Relaxed surfaces of Tl2SiF6 (P-3m1)

Miller indices refer to the conventional cell with roughly a = 5.7 Å, c = 4.8 Å. A slab's termination, or an adsorbate's site, needn't be the most stable one. Unless it was free, the lattice is the bulk crystal's, which may come from another functional.

A (0001) slab (18 F, 3 Si and 6 Tl atoms), relaxed in r2SCAN:
27
Lattice="5.7426 0 0 -2.8713 4.9732 0 0 0 26.9631" pbc="T T F"
Tl 0 3.315 7.336
F 1.208 0.698 7.686
F 4.534 0.698 7.686
F 2.871 3.578 7.686
Si 0 0 8.643
F 0 1.401 9.619
F -1.658 4.273 9.619
F 1.658 4.273 9.619
Tl 2.871 1.658 10.074
Tl 0 3.315 12.048
F 1.211 0.699 12.515
F 4.531 0.699 12.515
F 2.871 3.574 12.515
Si 0 0 13.482
F 0 1.399 14.448
F -1.66 4.274 14.448
F 1.66 4.274 14.448
Tl 2.871 1.658 14.915
Tl 0 3.315 16.889
F 1.213 0.701 17.344
F 4.529 0.701 17.344
F 2.871 3.572 17.344
Si 0 0 18.32
F 0 1.395 19.277
F -1.663 4.276 19.277
F 1.663 4.276 19.277
Tl 2.871 1.658 19.628

A (10-10) slab (18 F, 3 Si and 6 Tl atoms), relaxed in r2SCAN:
27
Lattice="4.828 0 0 0 5.7426 0 0 0 27.6619" pbc="T T F"
Tl 1.478 0 7.408
F 0.829 2.871 7.451
F 3.724 1.642 8.174
F 3.724 4.1 8.174
Si 4.692 2.871 8.812
F 0.857 1.652 9.531
F 0.857 4.091 9.531
F 3.774 2.871 10.257
Tl 3.404 0 10.568
Tl 1.425 2.871 12.124
F 0.937 0 12.409
F 3.847 1.21 13.153
F 3.847 4.532 13.153
Si 0 0 13.831
F 0.981 1.21 14.509
F 0.981 4.532 14.509
F 3.891 0 15.252
Tl 3.402 2.871 15.538
Tl 1.423 0 17.094
F 1.054 2.871 17.405
F 3.971 1.652 18.131
F 3.971 4.091 18.131
Si 0.136 2.871 18.85
F 1.104 1.642 19.488
F 1.104 4.1 19.488
F 3.999 2.871 20.211
Tl 3.35 0 20.254

A (10-12) slab (30 F, 5 Si and 10 Tl atoms), relaxed in r2SCAN:
45
Lattice="5.7426 0 0 0 11.0562 0 0 0 25.4368" pbc="T T F"
F 1.646 8.928 7.313
F 4.096 8.928 7.313
Tl 0 6.667 7.857
F 2.871 7.06 8.228
Si 2.871 8.746 8.448
F 2.871 10.412 8.749
Tl 0 10.667 8.876
F 1.207 4.416 9.327
F 4.535 4.416 9.327
F 1.652 8.533 9.653
F 4.091 8.533 9.653
Tl 2.871 2.141 10.056
F 0 2.513 10.202
Si 0 4.198 10.487
F 0 5.877 10.783
Tl 2.871 6.306 11.07
F 1.66 10.981 11.54
F 4.083 10.981 11.54
F 1.208 3.967 11.669
F 4.534 3.967 11.669
Tl 0 8.673 12.168
F 2.871 9.109 12.505
Si 2.871 10.799 12.718
F 2.871 1.432 12.932
Tl 0 1.869 13.269
F 1.208 6.575 13.768
F 4.534 6.575 13.768
F 1.66 10.617 13.897
F 4.083 10.617 13.897
Tl 2.871 4.235 14.366
F 0 4.664 14.653
Si 0 6.343 14.95
F 0 8.028 15.235
Tl 2.871 8.4 15.38
F 1.652 2.009 15.784
F 4.091 2.009 15.784
F 1.207 6.125 16.109
F 4.535 6.125 16.109
Tl 0 10.93 16.561
F 2.871 0.129 16.688
Si 2.871 1.795 16.988
F 2.871 3.481 17.209
Tl 0 3.874 17.58
F 1.646 1.613 18.123
F 4.096 1.613 18.123

A (01-12) slab (30 F, 5 Si and 10 Tl atoms), relaxed in r2SCAN:
45
Lattice="5.7426 0 0 0 11.0562 0 0 0 27.1498" pbc="T T F"
Tl 2.871 2.874 7.52
F 0 2.93 7.679
F 1.212 1.075 8.604
F 4.53 1.075 8.604
Si 0 2.145 9.173
Tl 0 9.64 9.513
F 1.229 3.174 9.725
F 4.514 3.174 9.725
F 2.871 9.549 9.908
F 0 1.297 10.648
F 1.662 7.675 10.834
F 4.081 7.675 10.834
Tl 2.871 1.28 11.343
Si 2.871 8.724 11.386
Tl 2.871 5.105 11.494
F 1.657 9.785 11.949
F 4.086 9.785 11.949
F 0 5.098 12.135
F 2.871 7.904 12.879
F 1.217 3.183 12.973
F 4.525 3.183 12.973
Tl 0 7.776 13.323
Si 0 4.216 13.575
Tl 0 0.657 13.826
F 1.217 5.25 14.177
F 4.525 5.25 14.177
F 2.871 0.529 14.27
F 0 3.335 15.015
F 1.657 9.704 15.201
F 4.086 9.704 15.201
Tl 2.871 3.328 15.656
Tl 2.871 7.153 15.807
Si 2.871 10.765 15.764
F 1.662 0.758 16.316
F 4.081 0.758 16.316
F 0 7.136 16.501
F 2.871 9.941 17.241
F 1.229 5.259 17.424
F 4.514 5.259 17.424
Tl 0 9.849 17.636
Si 0 6.288 17.976
F 1.212 7.358 18.546
F 4.53 7.358 18.546
F 0 5.503 19.471
Tl 2.871 5.559 19.63

A (10-11) slab (18 F, 3 Si and 6 Tl atoms), relaxed in r2SCAN:
27
Lattice="5.7426 0 0 2.8713 6.9312 0 0 0 23.6898" pbc="T T F"
F 4.518 6.582 7.26
F 6.967 6.582 7.26
F 2.871 1.499 8.189
Tl 5.743 1.8 8.257
Si 5.743 6.751 8.391
Tl 2.871 4.616 8.531
F 5.743 5.06 8.682
F 4.527 6.9 9.608
F 6.958 6.9 9.608
F 1.66 2.97 10.666
F 4.082 2.97 10.666
F 2.871 4.832 11.535
Tl 5.743 5.339 11.697
Si 2.871 3.158 11.845
Tl 5.743 0.976 11.992
F 2.871 1.483 12.155
F 1.66 3.345 13.024
F 4.082 3.345 13.024
F 4.087 6.347 14.082
F 7.398 6.347 14.082
F 5.743 1.255 15.007
Tl 2.871 1.699 15.159
Si 2.871 6.495 15.298
Tl 5.743 4.515 15.433
F 2.871 4.816 15.501
F 4.095 6.665 16.43
F 7.39 6.665 16.43

A (02-21) slab (30 F, 5 Si and 10 Tl atoms), relaxed in r2SCAN:
45
Lattice="5.7426 0 0 -2.8713 10.8614 0 0 0 27.5211" pbc="T T F"
Tl 2.871 3.868 7.545
F 0 4.041 7.636
F -1.233 5.493 9.091
F 1.233 5.493 9.091
Si 0 4.343 9.299
F 1.214 3.148 9.502
F 4.528 3.148 9.502
Tl 2.871 7.947 9.605
F 0 8.348 9.864
F 0 4.588 10.972
F -1.229 9.766 11.358
F 1.229 9.766 11.358
Si 0 8.619 11.515
Tl 0 1.376 11.56
Tl 2.871 4.702 11.572
F -1.219 7.412 11.719
F 1.219 7.412 11.719
F 2.871 1.89 12.076
F 0 8.811 13.214
F 1.656 3.206 13.644
F 4.086 3.206 13.644
Tl 2.871 9.073 13.692
Si 2.871 2.015 13.761
Tl 0 5.818 13.83
F 1.656 0.824 13.877
F 4.086 0.824 13.877
F 2.871 6.08 14.308
F 2.871 2.14 15.446
F -1.652 7.479 15.802
F 1.652 7.479 15.802
Tl 0 10.19 15.949
Tl 0 2.654 15.961
Si 2.871 6.272 16.006
F 1.642 5.125 16.163
F 4.101 5.125 16.163
F 2.871 10.304 16.549
F 2.871 6.544 17.657
Tl 0 6.944 17.916
F 1.214 0.882 18.019
F 4.528 0.882 18.019
Si 2.871 10.548 18.222
F -1.639 9.398 18.43
F 1.639 9.398 18.43
F 2.871 10.85 19.885
Tl 2.871 0.162 19.976

A (01-11) slab (18 F, 3 Si and 6 Tl atoms), relaxed in r2SCAN:
27
Lattice="5.7426 0 0 -2.8713 6.9312 0 0 0 25.7235" pbc="T T F"
Tl 2.871 3.523 7.54
F 0 3.619 7.668
F 1.214 2.183 9.159
F 4.528 2.183 9.159
Si 0 3.381 9.341
F -1.23 4.535 9.512
F 1.23 4.535 9.512
Tl 2.871 6.872 10.627
F 0 3.08 11.011
F 2.871 0.18 11.219
Tl 2.871 3.106 11.621
F -1.217 5.553 12.615
F 1.217 5.553 12.615
Si 0 6.726 12.862
F 1.655 0.967 13.108
F 4.088 0.967 13.108
Tl 0 3.415 14.103
F 0 6.341 14.505
F 2.871 3.44 14.713
Tl 2.871 6.579 15.097
F 1.642 1.985 16.212
F 4.101 1.985 16.212
Si 2.871 3.14 16.382
F -1.657 4.337 16.565
F 1.657 4.337 16.565
F 2.871 2.901 18.055
Tl 0 2.998 18.183

A (20-21) slab (30 F, 5 Si and 10 Tl atoms), relaxed in r2SCAN:
45
Lattice="5.7426 0 0 2.8713 10.8614 0 0 0 25.3713" pbc="T T F"
F 1.646 1.456 7.28
F 4.096 1.456 7.28
F 2.871 3.509 7.544
Tl 5.743 3.949 7.585
Si 2.871 2.012 8.28
Tl 5.743 0.069 9.036
F 2.871 0.511 9.132
F 1.652 2.546 9.39
F 4.091 2.546 9.39
F 1.643 5.765 9.392
F 4.1 5.765 9.392
F 2.871 7.817 9.641
Tl 5.743 8.302 9.829
Si 2.871 6.311 10.405
F 2.871 4.832 11.262
Tl 5.743 4.296 11.356
F 4.085 6.87 11.498
F 7.4 6.87 11.498
F 4.083 10.048 11.626
F 7.402 10.048 11.626
Tl 2.871 1.773 11.815
F 5.743 1.228 11.865
Si 2.871 10.599 12.686
F 2.871 9.11 13.506
Tl 5.743 8.564 13.557
F 1.212 0.289 13.745
F 4.531 0.289 13.745
F 1.214 3.468 13.873
F 4.529 3.468 13.873
Tl 2.871 6.041 14.016
F 5.743 5.505 14.109
Si 5.743 4.026 14.967
Tl 2.871 2.035 15.542
F 5.743 2.52 15.73
F 1.228 4.573 15.98
F 4.514 4.573 15.98
F 4.523 7.791 15.981
F 6.962 7.791 15.981
F 5.743 9.826 16.24
Tl 2.871 10.268 16.336
Si 5.743 8.325 17.092
Tl 2.871 6.388 17.786
F 5.743 6.828 17.828
F 4.518 8.881 18.091
F 6.967 8.881 18.091
